Relaxed structures: Fm-3m Ar(111) on Fd-3m Si(111)

1 cell of Ar(111) on 1 of Si(111), with [01-1] along [10-1]; the film is strained by +4.9% and +4.9% in the plane and −4.1% along its normal. The learned potential PET-MAD placed the film on the substrate, for up to three pairs of terminations. DFT then relaxed up to 6 Å on each side of the interface, with the rest of the substrate held and the rest of the film rigid, and the same atoms of each slab alone.

The interface (Ar7HSi16), relaxed in r2SCAN+rVV10:
24
Lattice="3.8403 0 0 -1.9202 3.3258 0 0 0 60.48" pbc="T T F"
H 0.012 0.006 7.656
Si 0.009 0.004 9.149
Si 1.928 1.111 9.905
Si 1.929 1.112 12.255
Si 0.01 2.22 13.034
Si 0 2.217 15.381
Si 0 0 16.165
Si 0 0 18.516
Si 1.92 1.109 19.3
Si 1.92 1.109 21.652
Si 0 2.217 22.436
Si 0 2.217 24.788
Si 0 0 25.571
Si -1.917 3.321 27.936
Si 1.922 1.104 28.713
Si 1.914 1.106 31.091
Si -0.009 2.215 31.705
Ar -1.874 3.298 35.02
Ar -0.82 1.655 38.121
Ar 1.149 0.554 41.074
Ar -0.771 1.663 43.94
Ar 1.149 2.771 46.807
Ar 1.148 0.519 49.833
Ar -0.774 1.631 52.814

The strained slab of Fm-3m Ar(111) alone (Ar7), relaxed in r2SCAN+rVV10:
7
Lattice="3.8403 0 0 -1.9202 3.3258 0 0 0 32" pbc="T T F"
Ar 1.027 0.464 7.138
Ar -0.824 1.523 10.12
Ar 1.163 0.556 13.121
Ar -0.757 1.664 15.988
Ar 1.163 2.773 18.855
Ar 1.161 0.521 21.881
Ar -0.76 1.633 24.862
